Relaxed structures: BaBi2O6

In BaBi2O6, every O atom was replaced by S or Se. Each began in the structure of BaBi2O6, and the atoms and the lattice relaxed within its symmetry.

BaBi2S6 (P-31m), relaxed in r2SCAN:
{"group": "P-31m", "cell": {"a": 6.728, "c": 6.929}, "sites": [["Ba", "1a", 0, 0, 0], ["Bi", "2d", "1/3", "2/3", 0.5], ["S", "6k", 0, 0.382, 0.2729]]}

BaBi2S6 (P-31m), relaxed in PBEsol:
{"group": "P-31m", "cell": {"a": 6.687, "c": 6.794}, "sites": [["Ba", "1a", 0, 0, 0], ["Bi", "2d", "1/3", "2/3", 0.5], ["S", "6k", 0, 0.3846, 0.2657]]}

BaBi2Se6 (P-31m), unstable to distortion according to a learned potential, relaxed in PBEsol:
{"group": "P-31m", "cell": {"a": 7.495, "c": 5.935}, "sites": [["Ba", "1a", 0, 0, 0], ["Bi", "2d", "1/3", "2/3", 0.5], ["Se", "6k", 0, 0.4159, 0.1834]]}
